Relaxed structures: amorphous SiO2/HfO2 with an oxide layer of 75% Al and 25% U

Each slab has the added oxide between SiO2 below and HfO2 above. Learned potentials melted, quenched and relaxed it. DFT then relaxed only its middle, for up to 12 steps.

A slab (Al6Hf24O111Si24U2), relaxed in r2SCAN:
167
Lattice="10.5 0 0 0 10.5 0 0 0 29" pbc="T T F"
O 10.41 6.859 5.243
O 7.79 6.24 5.253
O 4.939 6.402 5.304
O 6.233 4.165 5.478
O 9.533 4.225 5.583
O 2.525 7.428 5.628
O 0.733 9.463 5.614
O 2.498 0.951 5.793
Si 6.339 5.727 5.808
Si 9.263 5.832 5.835
O 10.414 1.648 5.899
O 7.831 2.153 5.875
O 5.089 1.95 6.037
Si 0.988 7.881 5.963
Si 1.001 0.464 6.241
Si 6.422 2.822 6.345
Si 9.294 2.764 6.309
Si 3.802 6.824 6.42
Si 3.625 1.691 6.704
O 2.949 3.075 7.191
O 6.349 5.993 7.414
O 4.55 7.909 7.385
O 3.467 5.588 7.453
O 9.305 6.053 7.459
O 0.857 7.606 7.565
O 0.977 0.293 7.846
O 1.061 4.887 7.802
O 3.947 0.714 7.938
O 9.174 3.035 7.932
O 6.599 3.22 7.932
O 7.126 8.416 7.889
Si 2.572 4.368 8.065
Si 5.906 7.375 8.12
Si 0.24 6.236 8.195
O 9.079 9.995 8.578
O 6.504 0.295 8.683
Si 7.905 3.385 8.909
Si 7.565 9.588 8.908
Si 0.063 10.458 9.138
Si 4.968 0.578 9.16
O 5.511 6.894 9.604
O 2.811 4.279 9.652
O 8.178 4.811 9.758
O 0.178 6.405 9.784
O 4.784 1.96 9.968
O 0.773 9.274 9.987
O 7.75 2.335 10.099
O 4.558 9.817 10.054
O 10.497 1.218 10.159
O 7.479 8.892 10.393
O 5.717 4.26 10.709
Si 5.411 5.847 10.794
Si 2.899 4.682 11.224
Si 4.984 2.854 11.268
Si 8.136 5.1 11.35
O 3.944 5.935 11.427
Si 0.375 6.344 11.373
O 6.9 6.314 11.548
Si 1.257 9.125 11.543
Si 4.254 9.527 11.627
Si 6.971 8.151 11.729
O 2.821 8.793 11.655
Si 10.405 1.22 11.808
Al 7.697 2.177 11.815
O 1.486 5.225 11.767
O 3.583 3.382 11.92
O 9.492 5.735 11.993
O 5.409 8.399 12.017
O 0.557 7.757 12.059
O 8.866 1.013 12.266
O 6.002 2.143 12.316
O 0.815 10.467 12.318
O 0.427 2.639 12.396
O 8.095 3.849 12.366
O 4.233 0.34 12.49
O 7.989 8.252 12.893
Hf 10.057 3.887 13.668
Al 5.162 1.072 13.856
O 6.432 10.326 14.145
Al 7.69 9.07 14.391
O 9.223 2.579 14.755
O 5.133 2.682 14.751
O 0.77 4.841 14.777
O 1.223 8.862 14.975
O 9.239 9.605 14.991
O 4.111 0.411 15.182
O 6.614 5.039 15.572
O 6.778 8.153 15.602
O 3.468 5.228 15.674
Hf 9.299 0.93 15.838
O 9.039 6.978 15.799
Hf 2.483 9.944 15.892
Al 1.756 5.61 16.043
Al 10.332 8.319 15.955
Hf 5.543 9.65 16.083
O 0.836 0.932 16.216
U 4.931 3.946 16.31
O 3.912 8.638 16.346
O 7.404 0.598 16.4
O 0.902 7.043 16.743
U 7.639 6.247 17.011
O 9.927 9.462 17.533
O 3.464 3.235 17.594
O 8.809 4.51 17.637
O 1.598 5.006 17.717
O 5.989 2.598 17.836
O 9.251 1.617 17.908
O 5.822 5.21 17.87
O 2.274 10.086 17.928
O 5.693 10.158 18.028
Hf 0.644 0.76 18.246
Hf 7.23 1.015 18.34
O 6.897 7.639 18.333
Al 0.476 6.272 18.403
O 9.276 6.89 18.478
O 0.871 2.487 19.2
Hf 2.338 3.907 19.198
O 4.073 7.602 19.247
Hf 9.307 3.555 19.324
Hf 9.5 8.67 19.369
Hf 6.061 3.897 19.457
O 0.89 7.644 19.466
Hf 2.564 8.795 19.478
Hf 5.644 8.761 19.475
O 7.625 2.43 19.756
O 0.448 4.958 19.837
O 7.723 9.947 19.757
O 4.136 4.558 19.93
O 7.684 4.944 19.938
O 0.485 10.126 19.914
O 4.094 10.085 20.018
O 2.37 3.664 21.547
O 5.868 3.663 21.547
O 9.369 3.664 21.549
O 2.367 8.914 21.549
O 5.869 8.914 21.551
O 9.369 8.914 21.551
O 2.37 0.939 21.744
O 5.872 0.938 21.743
O 9.369 0.938 21.748
O 2.372 6.189 21.741
O 5.869 6.188 21.744
O 9.37 6.187 21.747
Hf 0.621 5.075 22.032
Hf 4.12 5.074 22.032
Hf 7.618 5.075 22.032
Hf 0.62 10.324 22.035
Hf 4.12 10.326 22.032
Hf 7.619 10.325 22.037
Hf 2.371 2.411 23.131
Hf 5.87 2.409 23.131
Hf 9.37 2.41 23.132
Hf 2.371 7.659 23.131
Hf 5.869 7.66 23.133
Hf 9.371 7.659 23.133
O 0.62 3.701 23.502
O 4.12 3.703 23.504
O 7.616 3.702 23.503
O 0.62 8.949 23.506
O 4.116 8.953 23.503
O 7.619 8.952 23.508
O 0.62 1.262 23.558
O 4.121 1.263 23.557
O 7.619 1.262 23.562
O 0.623 6.51 23.557
O 4.12 6.512 23.56
O 7.618 6.513 23.557

A slab (Al6Hf24O111Si24U2), relaxed in r2SCAN:
167
Lattice="10.5 0 0 0 10.5 0 0 0 29" pbc="T T F"
O 7.074 5.351 5.247
O 8.519 3.264 5.318
O 4.987 6.878 5.407
O 9.658 9.838 5.439
O 0.181 1.954 5.587
O 0.359 4.674 5.599
O 10.15 7.222 5.61
O 5.812 2.971 5.686
O 3.707 4.437 5.722
O 2.232 6.563 5.677
O 7.643 7.976 5.688
Si 7.146 3.866 5.916
Si 6.57 6.749 5.898
Si 9.993 3.36 6.01
Si 3.713 6.039 6.07
Si 9.18 8.419 6.115
Si 0.029 0.477 6.238
Si 0.732 6.16 6.179
O 3.584 1.677 6.33
Si 4.358 3.107 6.419
O 1.559 10.446 6.447
Si 2.772 0.63 7.289
O 7.267 3.893 7.54
O 6.54 6.491 7.486
O 9.819 3.483 7.621
O 9.779 0.637 7.683
O 3.912 6.239 7.674
O 9.44 8.628 7.734
O 0.684 6.24 7.809
O 3.672 9.899 7.89
O 4.418 3.445 7.99
O 2.139 1.494 8.517
Si 8.556 4.02 8.495
Si 5.299 6.483 8.498
O 8.817 5.601 8.818
Si 9.726 9.904 8.759
O 5.17 7.964 9.148
Si 10.401 5.917 9.178
Si 4.08 9.159 9.292
O 5.438 5.214 9.54
O 0.656 10.035 9.547
Si 4.498 3.838 9.574
Si 1.427 0.959 9.869
O 8.54 3.221 9.895
O 2.724 8.513 9.897
O 8.583 10.1 9.867
O 0.308 4.584 10.049
O 0.371 7.138 10.13
O 4.692 10.292 10.246
O 0.252 1.931 10.327
O 4.884 2.431 10.318
O 3.206 4.301 10.458
Si 10.007 3.291 10.615
Si 1.738 7.687 10.847
O 2.566 0.998 10.995
Si 4.21 1.121 11.064
Si 8.325 10.033 11.459
O 2.633 6.57 11.557
O 6.874 10.479 11.816
Si 2.977 5.016 11.921
O 8.695 8.468 11.9
O 1.068 8.602 12.043
O 9.781 3.406 12.214
O 9.335 0.328 12.517
O 4.58 1.082 12.615
O 1.704 4.441 12.701
O 4.234 4.888 12.917
Al 0.122 4.69 13.219
Al 6.016 0.398 13.253
O 7.598 4.052 13.432
O 9.93 6.312 13.409
U 10.056 8.428 13.388
Hf 8.932 2.028 13.691
O 7.038 1.542 14.198
O 6.048 9.628 14.446
Al 4.747 4.951 14.546
O 10.012 3.92 14.676
O 8.491 8.48 14.724
O 1.056 8.656 14.676
O 6.007 6.239 14.825
U 7.785 5.019 14.962
O 10.055 1.393 15.067
O 2.72 0.123 15.396
O 3.655 8.155 15.369
O 5.71 3.75 15.475
Si 7.202 9.23 15.476
Si 2.369 9.053 15.634
Al 0.182 2.803 15.934
O 1.919 2.646 15.972
O 3.828 5.415 15.992
O 8.067 3.131 16.229
O 7.812 0.024 16.256
Hf 6.474 1.842 16.28
Si 2.8 1.384 16.411
O 8.145 5.801 16.546
Hf 4.897 7.162 16.535
O 4.321 1.983 16.565
O 6.606 8.332 16.703
O 1.796 8.774 17.092
O 10.276 3.428 17.503
Hf 4.449 4.066 17.478
O 5.77 5.601 17.817
O 2.226 0.833 17.872
O 6.21 0.562 17.959
O 6.329 3.103 18.059
O 9.545 8.516 18.131
Hf 8.337 4.072 18.175
O 2.469 4.979 18.259
O 9.825 5.536 18.415
Hf 7.893 9.817 18.363
O 9.607 0.516 18.486
O 4.247 7.555 18.465
Hf 0.697 9.64 18.474
Al 0.792 4.377 18.729
O 4.098 2.924 19.198
Hf 2.647 6.584 19.546
O 7.524 8.055 19.467
Hf 5.98 1.638 19.604
O 8.499 2.747 19.558
Hf 6.063 6.652 19.574
Hf 9.558 7.048 19.588
O 1.022 8.001 19.628
Hf 2.645 1.679 19.705
O 0.904 2.835 19.7
Al 9.935 1.713 19.843
O 7.724 5.485 19.913
O 7.541 0.265 20.107
O 4.341 0.498 20.118
O 0.945 0.33 20.157
O 0.925 5.53 20.173
O 4.35 5.659 20.192
O 2.596 1.498 21.742
O 6.101 1.494 21.741
O 9.598 1.497 21.745
O 2.595 6.748 21.743
O 6.1 6.745 21.739
O 9.601 6.746 21.739
O 2.599 4.219 21.938
O 6.099 4.217 21.932
O 9.6 4.217 21.94
O 2.598 9.47 21.941
O 6.1 9.466 21.935
O 9.598 9.469 21.935
Hf 0.847 0.084 22.227
Hf 4.35 0.082 22.224
Hf 7.849 0.084 22.226
Hf 0.85 5.334 22.227
Hf 4.349 5.333 22.223
Hf 7.85 5.332 22.221
Hf 2.599 2.746 23.327
Hf 6.099 2.747 23.325
Hf 9.598 2.746 23.331
Hf 2.598 7.997 23.328
Hf 6.099 7.995 23.325
Hf 9.598 7.995 23.325
O 4.348 1.45 23.696
O 0.849 1.452 23.702
O 7.849 1.451 23.701
O 4.35 3.892 23.75
O 0.847 6.701 23.702
O 4.351 6.699 23.697
O 7.85 6.701 23.695
O 0.849 3.894 23.755
O 7.845 3.894 23.752
O 0.846 9.144 23.753
O 4.35 9.141 23.751
O 7.848 9.143 23.752

A slab (Al6Hf24O111Si24U2), relaxed in r2SCAN:
167
Lattice="10.5 0 0 0 10.5 0 0 0 29" pbc="T T F"
O 1.726 0.815 5.287
O 8.563 4.352 5.341
O 8.873 7.211 5.42
O 9.904 9.843 5.408
O 4.494 1.259 5.486
O 7.326 1.817 5.611
O 9.898 2.016 5.645
O 2.766 3.223 5.668
Si 0.227 0.651 5.949
O 5.592 3.574 5.892
O 6.58 5.995 5.949
Si 2.967 1.622 5.979
Si 8.563 2.838 6.027
Si 8.208 5.837 5.997
Si 5.797 2.002 6.154
O 1.761 5.754 6.173
Si 9.53 8.482 6.236
Si 2.728 4.519 6.622
Si 5.654 4.928 6.758
O 0.451 7.987 6.79
O 4.114 5.325 6.883
Si 1.43 6.865 7.324
O 8.553 8.902 7.449
O 0.432 0.506 7.565
O 2.876 1.287 7.574
O 8.455 3.114 7.64
O 8.64 5.703 7.568
O 5.712 1.647 7.725
O 2.188 3.916 8.037
O 2.737 7.598 7.954
O 6.353 4.644 8.204
Si 7.969 4.474 8.414
Si 1.719 0.686 8.549
O 0.811 6.047 8.576
Si 8.082 9.222 8.947
O 6.681 10.021 8.867
Si 5.975 0.926 9.082
Si 1.912 4.969 9.246
O 2.378 10.07 9.539
O 3.284 5.766 9.633
Si 2.986 7.38 9.583
O 9.128 10.284 9.589
O 0.791 1.498 9.701
O 7.933 7.811 9.677
O 4.578 0.673 9.777
O 4.224 8.361 9.924
O 6.843 1.944 9.975
O 8.4 4.524 10.009
Si 3.807 9.881 10.361
Si 10.059 0.764 10.484
O 1.513 4.234 10.636
O 1.796 7.545 10.677
O 9.076 1.838 11.259
Si 7.919 7.641 11.294
Si 7.473 1.97 11.436
Si 7.929 4.839 11.54
O 7.125 6.211 11.608
O 0.162 10.277 11.584
O 9.438 7.406 11.745
O 7.095 8.876 11.854
O 4.229 9.973 11.915
Al 0.659 7.445 11.978
O 7.133 3.486 12.06
Si 1.775 4.36 12.213
Al 5.904 9.967 12.438
O 6.737 1.059 12.528
O 0.852 5.701 12.761
O 8.887 4.868 12.932
O 0.714 3.342 12.985
O 3.166 4.34 12.967
Si 0.451 10.038 13.141
O 0.998 8.538 13.273
O 1.62 0.633 13.495
Si 10.311 4.541 13.612
O 9.655 10.343 14.049
O 5.806 9.491 14.118
O 3.748 1.999 14.477
Al 3.716 3.733 14.523
O 9.177 2.84 14.583
U 7.23 3.219 14.617
O 5.5 4.008 14.569
Si 2.605 0.918 14.705
O 0.196 4.757 15.191
O 3.274 10.023 15.226
O 2.407 7.091 15.535
O 6.669 1.418 15.577
Al 9.419 9.786 15.66
Al 1.603 5.656 15.898
U 5.687 10.038 15.941
O 1.706 1.432 15.995
O 2.857 4.386 15.951
O 7.682 4.462 16.044
O 0.365 8.937 16.112
O 7.915 8.943 16.099
Hf 0.002 2.509 16.206
Hf 2.22 8.783 16.393
O 9.414 0.859 16.611
O 5.076 8.409 16.576
O 4.37 0.226 17.587
O 9.346 3.127 17.727
O 1.353 5.689 17.658
O 1.381 2.986 17.879
Al 2.753 4.408 17.904
O 6.616 6.414 17.952
Hf 7.806 8.159 17.984
O 6.758 10.125 17.984
O 6.877 2.895 18.088
O 3.925 3.027 18.12
O 1.816 9.998 18.103
Hf 7.876 4.806 18.235
O 9.172 6.636 18.154
Hf 8.092 1.225 18.256
Hf 2.795 1.319 18.302
O 9.196 9.448 18.62
O 3.878 5.428 18.817
Hf 0.299 6.252 19.353
O 4.191 8.328 19.378
Hf 5.419 2.852 19.483
Hf 0.088 3.051 19.51
Hf 5.218 6.626 19.454
Hf 0.343 9.983 19.483
Hf 5.261 9.979 19.451
O 9.493 1.298 19.618
O 9.355 4.689 19.692
O 4.124 1.175 19.866
O 6.7 1.217 19.945
O 1.466 1.306 19.921
O 6.518 4.684 19.89
O 1.012 8.095 19.882
O 6.762 8.277 19.862
O 1.446 4.623 19.968
O 0.241 2.953 21.582
O 5.491 2.953 21.588
O 0.239 6.455 21.584
O 5.489 6.456 21.588
O 0.238 9.953 21.583
O 5.487 9.954 21.589
O 2.77 2.954 21.782
O 8.018 2.955 21.785
O 2.768 6.454 21.782
O 8.016 6.457 21.786
O 2.767 9.955 21.783
O 8.016 9.955 21.786
Hf 1.656 1.205 22.066
Hf 6.905 1.206 22.074
Hf 1.657 4.703 22.067
Hf 6.906 4.705 22.072
Hf 1.654 8.204 22.067
Hf 6.903 8.206 22.076
Hf 4.242 2.953 23.172
Hf 9.494 2.954 23.17
Hf 4.239 6.453 23.173
Hf 9.492 6.455 23.17
Hf 4.239 9.954 23.173
Hf 9.492 9.954 23.17
O 0.287 1.205 23.538
O 5.536 1.204 23.545
O 0.288 4.702 23.538
O 5.536 4.704 23.543
O 0.287 8.205 23.541
O 5.535 8.204 23.548
O 3.094 1.205 23.596
O 8.347 1.205 23.599
O 3.095 4.704 23.596
O 8.348 4.707 23.598
O 3.094 8.204 23.595
O 8.347 8.206 23.599

A slab (Al6Hf24O111Si24U2), relaxed in r2SCAN:
167
Lattice="10.5 0 0 0 10.5 0 0 0 29" pbc="T T F"
O 9.453 1.031 5.365
O 2.692 1.472 5.377
O 0.976 9.902 5.357
O 3.265 4.152 5.6
O 4.354 6.725 5.623
O 9.105 8.671 5.564
O 3.424 9.337 5.55
O 8.498 3.562 5.746
Si 9.963 10.041 5.876
O 0.69 3.065 5.995
O 5.934 4.643 6.035
Si 2.359 10.477 5.972
Si 2.338 2.895 6.127
O 8.193 6.123 6.09
Si 9.647 2.476 6.16
Si 4.397 5.188 6.238
Si 4.208 8.184 6.37
Si 7.524 4.675 6.475
O 5.645 8.907 6.648
Si 8.807 7.499 6.697
O 9.979 10.101 7.498
O 2.252 0.192 7.604
O 10.143 7.243 7.56
O 9.347 2.107 7.723
O 2.799 2.696 7.684
O 3.351 7.867 7.723
O 3.961 5.355 7.806
O 7.769 8.031 7.804
Si 6.704 9.219 7.833
O 7.481 0.161 7.85
O 7.533 4.379 8.061
Si 9.003 0.622 8.28
Si 2.952 1.328 8.549
Si 3.072 6.487 8.558
O 1.5 6.109 8.692
O 4.458 0.77 8.812
Si 10.496 6.736 9.053
O 5.846 9.083 9.202
O 9.347 5.631 9.465
Si 7.965 4.787 9.56
O 9.117 0.803 9.878
O 2.055 1.454 9.864
O 3.963 6.615 9.922
Si 5.032 10.23 9.971
O 6.607 5.477 10.203
O 10.476 7.845 10.209
O 8.382 3.425 10.367
O 3.685 9.68 10.703
Si 5.191 6.043 10.826
Si 9.07 2.069 10.904
O 6.132 0.257 11.068
Si 1.645 1.74 11.376
O 0.118 2.289 11.405
O 4.386 4.826 11.606
O 5.582 2.586 11.834
O 2.78 2.763 11.933
O 5.529 7.192 11.902
Al 10.148 7.746 11.926
O 8.104 1.593 12.142
O 1.758 0.32 12.237
O 8.761 6.668 12.246
Si 3.151 9.904 12.22
Si 6.489 1.312 12.251
Si 4.243 3.372 12.252
O 0.935 6.752 12.549
O 4.291 0.268 12.924
O 3.099 8.495 13.033
O 9.988 9.221 12.973
Al 4.658 7.702 13.268
O 6.869 5.215 13.585
Si 8.408 5.902 13.566
O 6.383 1.067 13.914
O 4.361 3.522 13.888
Hf 2.013 6.077 13.901
O 10.306 2.071 14.07
O 9.299 4.644 14.053
O 1.388 4.227 14.188
O 4.114 6.263 14.18
Hf 10.188 0.12 14.264
O 5.607 8.766 14.386
Al 4.925 0.087 14.529
Si 10.458 3.61 14.587
O 8.253 7.106 14.727
U 5.536 4.778 14.995
O 8.478 0.125 15.309
O 3.422 0.64 15.277
O 1.292 6.813 15.502
Al 7.14 1.293 15.66
U 7.182 8.442 15.826
O 6.623 3.006 15.905
O 0.93 10.302 15.974
O 5.906 0.03 16.144
O 6.078 6.648 16.14
O 10.276 3.49 16.205
Si 2.435 0.372 16.462
O 4.547 4.372 16.534
O 8.825 8.582 16.916
Al 1.678 6.643 17.141
O 2.043 1.676 17.431
O 3.188 9.965 17.608
O 7.227 1.409 17.715
O 3.369 6.801 17.721
O 6.176 8.505 17.804
Hf 0.564 3.097 17.929
O 1.47 4.993 17.869
O 7.063 5.026 17.914
O 1.174 8.158 17.947
Hf 10.399 9.656 17.897
Hf 5.969 3.238 17.961
O 10.062 1.167 18.208
Hf 5.474 6.485 18.306
Hf 5.559 10.418 18.319
O 4.616 1.779 18.425
O 4.734 4.585 18.959
O 9.512 3.418 19.191
O 9.406 6.677 19.346
Hf 2.854 8.374 19.317
O 9.068 9.597 19.343
Hf 2.892 1.143 19.355
Hf 8.372 1.366 19.38
Hf 8.362 5.048 19.441
Hf 2.871 5.174 19.41
O 1.954 3.12 19.7
O 1.491 10.16 19.733
O 6.999 3.077 19.777
O 6.95 6.834 19.826
Al 8.386 8.027 19.783
O 4.177 10.039 19.779
O 4.3 6.97 19.868
O 6.813 10.494 19.852
O 1.712 6.733 19.96
O 2.795 1.45 21.497
O 8.046 1.449 21.499
O 2.795 4.943 21.495
O 8.044 4.946 21.5
O 2.794 8.448 21.492
O 8.043 8.447 21.498
O 5.517 1.444 21.687
O 0.267 1.452 21.693
O 0.266 4.947 21.691
O 5.517 4.941 21.692
O 0.266 8.448 21.693
O 5.516 8.443 21.689
Hf 1.385 3.2 21.981
Hf 6.635 3.194 21.98
Hf 1.38 6.697 21.977
Hf 6.631 6.693 21.98
Hf 1.382 10.2 21.979
Hf 6.633 10.195 21.98
Hf 4.049 1.443 23.08
Hf 9.298 1.449 23.084
Hf 4.046 4.941 23.081
Hf 9.297 4.946 23.084
Hf 4.044 8.443 23.078
Hf 9.294 8.446 23.083
O 2.75 6.698 23.448
O 2.754 3.198 23.456
O 5.196 3.19 23.506
O 8.003 3.197 23.456
O 10.446 3.2 23.509
O 5.191 6.691 23.504
O 7.999 6.7 23.455
O 10.442 6.696 23.506
O 2.751 10.195 23.452
O 5.193 10.194 23.502
O 8.001 10.197 23.455
O 10.443 10.199 23.504

A slab (Al6Hf24O111Si24U2), relaxed in r2SCAN:
167
Lattice="10.5 0 0 0 10.5 0 0 0 29" pbc="T T F"
O 9.097 1.572 5.191
O 8.231 4.339 5.28
O 7.171 6.848 5.281
O 8.261 9.441 5.337
O 0.413 10.182 5.58
Si 9.341 0.075 5.842
O 3.192 10.084 5.932
Si 8.939 3.014 5.983
O 5.529 4.785 5.952
Si 7.1 5.345 5.962
Si 7.196 8.347 5.969
O 5.653 8.899 5.987
O 5.599 0.946 6.165
O 2.897 3.779 6.404
O 10.487 3.394 6.494
Si 4.717 10.113 6.552
Si 1.708 10.411 6.564
O 1.726 1.472 7.003
O 7.702 2.66 7.007
Si 4.393 4.19 7.01
Si 1.526 3.075 7.068
Si 6.295 1.896 7.304
O 9.164 0.213 7.46
O 7.541 5.536 7.521
O 7.702 8.119 7.498
O 5.116 2.912 7.706
O 1.435 9.415 7.82
O 4.138 5.215 8.243
O 4.487 10.1 8.161
O 6.744 0.899 8.495
Si 7.386 6.855 8.465
O 1.603 3.578 8.601
Si 8.28 0.438 8.78
O 5.848 6.997 8.964
Si 5.012 5.719 9.505
O 8.542 6.729 9.544
Si 1.324 9.262 9.478
O 8.102 9.606 9.615
O 9.162 1.487 9.659
Si 4.3 9.79 9.768
O 2.882 8.966 9.909
O 6.073 4.557 9.986
O 0.181 8.225 10.06
O 0.892 0.196 10.176
Si 1.827 3.673 10.188
O 3.306 3.082 10.388
O 5.635 9.139 10.492
O 4.068 0.644 10.612
O 4.07 6.31 10.644
Si 10.41 1.365 10.662
Si 9.366 7.425 10.746
O 0.695 2.736 10.89
Si 7.185 9.395 10.94
O 1.815 5.089 10.954
Si 6.521 3.794 11.346
Si 4.004 2.037 11.381
O 7.901 2.91 11.451
O 8.173 8.269 11.591
O 5.472 2.613 11.684
O 9.793 6.257 11.738
O 7.212 0.27 11.792
Si 2.929 6 11.755
O 9.697 1.101 12.216
O 2.187 7.335 12.27
Si 7.996 1.553 12.363
O 6.585 4.932 12.48
O 3.209 1.989 12.785
O 3.704 5.292 12.978
O 1.352 9.68 13.269
Al 9.742 6.075 13.434
Si 1.645 8.116 13.594
Al 0.042 0.208 13.679
O 5.61 7.37 13.712
O 7.587 1.819 13.871
O 0.22 7.421 14.014
U 5.522 5.609 14.143
O 9.242 9.708 14.214
Si 3.372 2.637 14.279
O 9.905 4.543 14.296
O 4.876 3.327 14.38
O 8.293 6.539 14.435
O 2.133 3.603 14.665
O 2.691 7.917 14.801
O 0.545 1.456 14.867
Al 6.45 2.616 14.924
Al 0.447 3.299 14.931
O 7.124 4.213 15.211
O 3.36 1.427 15.347
U 8.847 8.246 15.55
O 7.084 9.302 15.741
O 4.93 6 16.044
Al 1.871 1.037 16.083
Hf 8.713 5.022 16.212
O 5.937 1.729 16.332
O 10.171 6.536 16.446
Al 2.934 8.489 16.386
O 10.169 3.407 16.544
O 1.929 9.919 16.629
O 7.628 6.631 16.91
O 9.79 9.363 16.859
O 4.599 8.618 16.963
Hf 5.996 10.159 17.17
Hf 5.729 6.951 17.613
O 1.642 1.62 17.806
O 2.016 7.811 17.754
O 7.171 4.155 17.89
O 1.94 4.674 18.032
O 7.29 0.992 18.18
Hf 5.93 2.549 18.236
Hf 0.758 6.371 18.235
O 6.79 8.631 18.305
Hf 0.543 3.24 18.402
Hf 0.793 9.454 18.373
O 4.636 0.706 18.491
O 9.717 5.01 18.501
O 4.672 5.993 18.99
O 10.155 7.814 19.093
O 4.242 3.121 19.193
O 9.683 10.192 19.388
Hf 3.05 1.328 19.541
O 9.518 2.804 19.616
Hf 8.147 4.537 19.625
Hf 3.221 4.873 19.664
Hf 8.263 8.35 19.682
Hf 8.415 1.096 19.779
O 1.93 10.184 19.887
O 7.471 6.449 20.019
O 6.97 2.843 20.123
O 1.83 2.97 20.099
O 1.72 6.189 20.108
O 7.24 9.978 20.305
O 3.077 1.193 21.786
O 8.329 1.201 21.792
O 3.079 4.697 21.787
O 8.329 4.691 21.792
O 3.078 8.195 21.791
O 8.328 8.195 21.791
O 0.55 1.195 21.981
O 5.801 1.197 21.981
O 0.551 4.697 21.983
O 5.801 4.694 21.985
O 0.55 8.196 21.985
O 5.802 8.195 21.986
Hf 1.665 2.946 22.267
Hf 6.919 2.946 22.278
Hf 1.667 6.447 22.273
Hf 6.915 6.444 22.275
Hf 1.666 9.946 22.271
Hf 6.916 9.947 22.273
Hf 4.329 1.194 23.371
Hf 9.582 1.195 23.376
Hf 4.329 4.693 23.373
Hf 9.582 4.694 23.376
Hf 4.33 8.194 23.375
Hf 9.581 8.195 23.375
O 3.035 2.946 23.741
O 3.035 6.446 23.748
O 8.286 6.447 23.748
O 3.035 9.949 23.746
O 8.286 9.949 23.746
O 0.229 2.944 23.796
O 5.477 2.943 23.8
O 8.286 2.948 23.755
O 0.228 6.445 23.799
O 5.477 6.444 23.799
O 0.228 9.946 23.799
O 5.476 9.945 23.797
